Ni6TeSe7 (Cm)

This crystal was modelled from Pd3Te4 (R-3m; itself a constructed crystal) by replacing 87.5% of the Te by Se in an ordered pattern, then replacing Pd by Ni.

The geometry is from r2SCAN+rVV10 (our DFT code, 500 eV cutoff) under symmetry constraints. Single-point runs followed with the hybrid HSE06 (our DFT code). Values from rVV10 (our DFT code) follow a separate relaxation.

Computing times, on virtual CPUs of a shared Intel Xeon server
Method | k-points | One run
r2SCAN+rVV10 (our DFT code) | 8×5×8 | 3.2 min on 6 CPUs
r2SCAN+rVV10 (VASP) | 8×5×8 | not given
rVV10 (our DFT code) | 8×5×8 | 3.6 min on 4 CPUs
HSE06 (our DFT code) | 8×5×8 | 5.4 min on 16 CPUs
One run is the wall time to compute the 14-atom cell from scratch, at fixed geometry with those k-points, plus any analysis of its bands, orbitals and charges, which differs between methods.

The properties listed below are for a state with no moment on Ni. HSE06 tends to make a metal's bands too wide and its moments too large, so a GGA is often nearer to measurement. The density of states is a broadened average over interpolated bands, and can be 20% or more from the value at the Fermi level itself.

The crystal is monoclinic (Cm). Its primitive cell in POSCAR format:
Ni6TeSe7
1.0
-3.5762 0 0
0 -6.179 0.025
1.7881 0.9856 11.1872
Ni Se Te
6 7 1
Direct
0.9974 0.9937 0.9948
0.4963 0.5081 0.9926
0.2218 0.0726 0.4436
0.7222 0.5743 0.4443
0.7806 0.9252 0.5612
0.2805 0.4246 0.561
0.4453 0.1529 0.8906
0.9407 0.6483 0.8814
0.5513 0.8492 0.1026
0.1763 0.7253 0.3525
0.6768 0.226 0.3535
0.8261 0.2727 0.6523
0.3259 0.7724 0.6518
0.0589 0.3546 0.1177

Property | Method and value
Formation energy (eV/atom) | r2SCAN+rVV10 gives −0.260, rVV10 gives −0.194
Volume per atom (Å³) | r2SCAN+rVV10 gives 17.66, rVV10 gives 18.70
Density of states within 0.4 eV of E_F (states/eV per atom) | r2SCAN+rVV10 gives 0.45, HSE06 gives 0.32, rVV10 gives 0.55

It has no band gap in r2SCAN+rVV10, and the states at the Fermi level are mainly Se p and Ni d. It has none in HSE06 either.